Relaxed structures: CuAl with Ni on 3 of 10 Cu sites

The cell and atoms relaxed within their starting symmetry. The learned potential PET-MAD chose the sites of any additives.

The crystal (Al10Cu7Ni3), relaxed in r2SCAN:
20
Lattice="6.2707 0.0896 -0.0246 2.6625 5.7303 -0.0366 2.5972 1.6758 7.4471" pbc="T T T"
Cu 3.055 3.323 0.37
Al 3.918 1.035 0.578
Cu 7.02 4.404 0.923
Al 1.262 1.656 1.365
Al 5.102 3.282 1.841
Al 9.022 4.95 2.323
Ni 3.208 2.251 2.732
Al 6.278 5.684 3.148
Cu 7.169 3.365 3.277
Cu 7.564 0.94 3.706
Cu 4.384 4.135 4.085
Al 5.256 1.841 4.306
Ni 8.309 5.242 4.655
Al 2.568 2.556 5.08
Al 6.428 4.142 5.561
Al 10.304 5.772 5.983
Ni 4.523 3.101 6.461
Al 7.526 6.496 6.757
Cu 8.477 4.206 7.022
Cu 8.838 1.773 7.421
